Relaxed surfaces of WTe3O9 (P31c)

Miller indices refer to the conventional cell with roughly a = 9.4 Å, c = 9.6 Å. A slab's termination, or an adsorbate's site, needn't be the most stable one. Unless it was free, the lattice is the bulk crystal's, which may come from another functional.

A (10-10) slab (72 O, 24 Te and 8 W atoms), relaxed in r2SCAN+rVV10:
104
Lattice="9.3706 0 0 0 9.4118 0 0 0 30.9459" pbc="T T F"
O 8.616 3.376 7.09
O 0.873 1.131 7.499
O 5.653 3.119 8.144
Te 5.83 1.306 8.348
Te 3.263 3.805 8.347
O 3.432 1.536 8.357
W 9.217 2.415 8.353
O 7.775 1.226 8.612
Te 2.215 0.096 8.687
O 2.67 5.692 8.729
O 1.452 3.401 8.755
O 7.12 7.687 8.798
Te 7.046 5.858 9.071
O 8.532 3.403 9.932
O 5.38 5.76 9.884
O 1.119 0.93 10.018
O 3.765 8.759 9.99
O 5.65 1.209 10.218
O 3.745 3.658 10.168
O 1.112 7.588 10.236
Te 1.671 5.817 10.417
O 8.013 6.236 10.731
Te 8.132 8.21 10.865
O 6.289 3.702 11.362
O 3.268 5.985 11.412
W 4.697 9.409 11.417
O 3.28 1.356 11.527
W 4.74 4.66 11.486
O 6.261 8.358 11.459
Te 8.314 3.457 11.82
O 0.994 2.923 11.96
Te 1.524 1.113 12.099
O 8.042 1.605 12.137
O 5.596 5.943 12.648
O 8.661 8.053 12.693
O 3.869 8.395 12.724
O 5.404 1.217 12.834
O 3.982 3.748 12.842
O 0.789 5.789 12.772
Te 6.911 1.151 13.92
O 2.284 1.686 13.968
W 0.085 6.788 14.026
O 1.563 8.131 14.056
O 7.834 5.885 14.156
O 7.233 2.992 14.262
Te 2.54 3.552 14.356
Te 5.828 5.866 14.526
O 3.75 6.359 14.632
Te 3.349 8.216 14.673
O 5.966 7.732 14.901
O 0.895 5.902 15.445
O 8.667 8.161 15.438
O 5.58 1.196 15.501
O 3.982 3.455 15.508
O 1.281 3.026 16.045
O 8.436 1.653 16.313
Te 8.034 3.51 16.273
Te 1.142 1.161 16.42
Te 7.225 8.258 16.59
O 2.547 7.698 16.684
O 3.148 1.179 16.789
W 4.77 2.082 16.92
O 6.248 3.425 16.89
Te 2.225 5.857 17.026
O 6.97 6.392 16.978
O 0.718 5.923 18.112
O 8.667 8.454 18.104
O 5.474 1.083 18.174
O 8.554 3.689 18.222
O 0.911 1.237 18.297
O 3.976 3.347 18.253
Te 6.209 5.819 18.846
O 3.356 6.311 18.809
O 5.68 7.629 18.986
Te 3.629 8.163 19.126
O 7.966 6.062 19.419
O 7.954 1.279 19.534
O 1.576 3.652 19.487
W 0.011 4.703 19.528
W 0.055 9.366 19.46
O 1.603 8.408 19.583
Te 3.447 3.504 20.081
O 3.328 1.53 20.215
Te 6.356 1.111 20.529
O 5.798 2.882 20.709
O 0.965 5.915 20.728
O 8.43 8.364 20.778
O 5.804 5.636 20.928
O 8.45 4.053 20.956
O 3.847 8.109 21.014
O 0.694 1.055 21.062
Te 2.36 1.152 21.875
O 2.435 2.981 22.148
O 7.356 0.986 22.217
O 6.137 8.107 22.191
Te 6.9 4.802 22.258
O 3.089 5.932 22.334
Te 1.145 6.012 22.598
O 8.117 6.242 22.589
W 4.532 7.121 22.593
Te 7.948 8.511 22.599
O 0.967 7.825 22.802
O 5.558 5.837 23.447
O 3.931 8.082 23.856

A (10-10) slab (72 O, 24 Te and 8 W atoms), relaxed in r2SCAN+rVV10:
104
Lattice="9.3706 0 0 0 9.4118 0 0 0 34.1434" pbc="T T F"
O 6.768 1.583 7.45
Te 7.014 3.296 7.955
O 8.666 3.362 8.826
O 0.8 1.027 8.97
O 5.944 3.026 9.575
O 3.739 1.663 9.75
Te 5.791 1.028 9.924
Te 3.343 3.469 9.892
W 0.061 2.002 10.146
O 7.761 1.193 10.229
O 1.5 3.402 10.168
O 7.049 7.848 10.463
Te 7.059 6.025 10.724
O 5.372 5.788 11.474
O 8.536 3.542 11.552
O 4.155 8.461 11.577
O 0.737 1.227 11.681
O 3.71 3.718 11.725
O 5.617 1.265 11.77
O 1.036 7.806 12.286
O 8.02 6.381 12.37
Te 1.431 6.021 12.516
Te 8.129 8.387 12.576
O 3.171 1.28 12.861
W 4.637 9.373 12.942
O 6.212 3.71 12.963
O 3.232 6.052 12.996
W 4.712 4.687 13.054
O 6.329 8.518 13.259
Te 8.296 3.512 13.387
Te 1.449 1.141 13.557
O 8.005 1.646 13.734
O 0.988 3.006 13.68
O 5.583 5.966 14.221
O 0.79 5.841 14.323
O 3.78 8.454 14.313
O 3.91 3.806 14.408
O 8.638 8.123 14.388
O 5.312 1.333 14.462
Te 6.854 1.184 15.437
O 2.334 1.661 15.5
O 7.811 5.917 15.749
W 9.359 6.887 15.748
O 1.526 8.151 15.668
O 7.187 2.997 15.914
Te 2.462 3.5 15.888
Te 5.732 5.874 16.103
O 3.737 6.393 16.177
Te 3.311 8.264 16.264
O 5.962 7.711 16.541
O 0.852 5.871 16.968
O 3.971 3.411 17.051
O 8.656 8.117 17.092
O 5.537 1.165 17.175
O 1.277 3.005 17.602
Te 7.996 3.558 17.88
Te 1.046 1.168 18.041
O 8.423 1.687 17.967
O 2.502 7.703 18.229
Te 7.147 8.206 18.255
O 3.125 1.211 18.395
W 4.673 2.181 18.396
O 6.211 3.445 18.475
O 7.019 6.367 18.644
Te 2.169 5.89 18.706
O 0.627 6.039 19.681
O 8.596 8.512 19.736
O 5.475 1.135 19.82
O 3.952 3.417 19.755
O 8.465 3.748 19.83
O 0.898 1.26 19.922
O 3.319 6.352 20.409
O 5.673 7.712 20.464
Te 6.134 5.847 20.586
Te 3.61 8.218 20.757
O 1.644 3.812 20.884
O 7.917 1.346 21.147
W 0.026 9.393 21.09
W 9.323 4.667 21.202
O 1.526 8.415 21.18
O 7.857 5.986 21.282
Te 6.117 1.315 21.628
Te 3.444 3.681 21.568
O 3.334 1.675 21.773
O 5.721 3.1 21.858
O 0.931 5.971 22.373
O 8.395 8.423 22.419
O 5.422 5.933 22.463
O 8.84 3.755 22.566
O 3.851 8.248 22.591
O 0.687 1.082 22.67
Te 2.373 1.319 23.419
O 2.364 3.142 23.68
O 3.075 5.899 23.915
W 4.747 6.708 23.997
O 6.185 8.108 23.975
Te 1.106 5.734 24.219
Te 8.028 8.175 24.251
O 8.425 6.369 24.393
O 1.259 7.732 24.569
O 5.485 5.733 25.174
O 3.981 8.068 25.318
Te 2.329 8.002 26.188
O 2.083 6.289 26.694

A (10-11) slab (72 O, 24 Te and 8 W atoms), relaxed in r2SCAN+rVV10 with the first 52 atoms held:
104
Lattice="9.3706 0 0 4.6853 12.4273 0 0 0 29.7081" pbc="T T F"
O 10.092 3.582 11.841
O 5.569 3.599 11.936
Te 3.289 6.651 11.888
O 12.491 9.775 11.865
W 4.685 1.808 12.047
Te 10.408 9.544 12.11
O 10.891 6.169 12.298
O 13.255 12.375 12.307
O 3.804 0.244 12.435
W 4.685 10.533 12.427
O 8.376 9.856 12.52
O 3.158 2.871 12.78
O 5.529 8.959 12.812
O 8.569 5.355 13.241
Te 1.471 2.284 13.324
O 6.206 11.561 13.25
O 3.804 5.526 13.516
O 7.97 2.606 13.722
O 10.615 10.641 13.652
Te 7.974 11.227 13.787
O 5.329 1.871 13.939
Te 6.861 7.88 14.041
O 13.337 10.655 14.301
O 6.265 4.736 14.432
O 11.766 8.272 14.357
O 10.348 3.645 14.56
Te 6.861 1.11 14.686
Te 8.226 4.225 14.701
O 5.329 7.253 14.904
O 7.149 9.535 14.934
O 2.395 1.48 15.027
W 4.685 5.372 15.12
Te 11.911 9.932 15.288
Te 10.842 6.706 15.402
O 3.987 3.739 15.589
O 7.97 7.146 15.663
O 5.529 0.053 15.934
O 3.158 6.254 16.063
O 7.149 2.237 16.192
Te 2.54 2.646 16.533
O 3.987 9.159 16.509
O 10.348 8.128 16.567
Te 5.723 11.873 16.616
O 10.092 5.429 16.905
O 5.569 5.526 16.907
O 7.806 11.664 16.881
O 13.061 12.324 16.864
Te 8.226 8.353 17.12
O 3.966 1.776 17.393
O 1.244 1.131 17.474
W 9.371 12.331 17.548
O 6.265 8.162 17.665
O 10.493 10.219 7.822
O 7.784 11.022 7.765
Te 6.861 0.574 8.196
O 2.338 1.269 8.225
O 5.189 0.126 8.836
W 9.229 10.571 8.937
O 7.06 2.208 9.027
Te 6.427 11.853 8.983
O 6.794 6.58 9.114
O 8.585 8.898 9.349
Te 2.151 2.524 9.63
O 12.682 12.296 9.631
O 10.174 5.297 9.771
O 7.803 11.608 10.171
O 3.871 2.088 10.352
Te 5.854 4.837 10.44
Te 7.131 7.851 10.395
O 1.116 1.167 10.452
O 3.617 5.324 10.647
O 10.243 10.688 10.633
O 7.769 4.516 10.765
O 5.366 10.724 10.791
Te 8.118 1.246 11.01
W 9.395 5.253 11.302
O 8.623 7.075 11.284
O 6.214 0.953 11.5
O 5.866 6.395 11.56
Te 7.91 1.442 17.847
O 10.117 10.647 17.891
O 7.816 4.386 18.049
O 5.584 10.824 18.166
Te 5.762 4.356 18.345
W 4.808 9.005 18.334
O 6.268 0.806 18.46
O 8.576 7.093 18.532
O 3.606 7.468 18.509
O 3.683 4.535 18.648
W 9.54 4.985 18.618
O 10.203 3.428 18.893
O 12.523 10.156 19.031
Te 10.876 9.402 19.204
O 10.963 6.046 19.39
O 8.613 12.369 19.409
O 8.038 9.593 19.522
O 5.74 5.702 19.649
Te 3.477 6.042 19.758
O 5.228 8.897 20.017
O 8.658 5.396 20.355
Te 8.011 7.187 20.495
O 10.378 10.645 20.624
Te 8.472 10.966 20.643
O 9.474 7.97 21.229
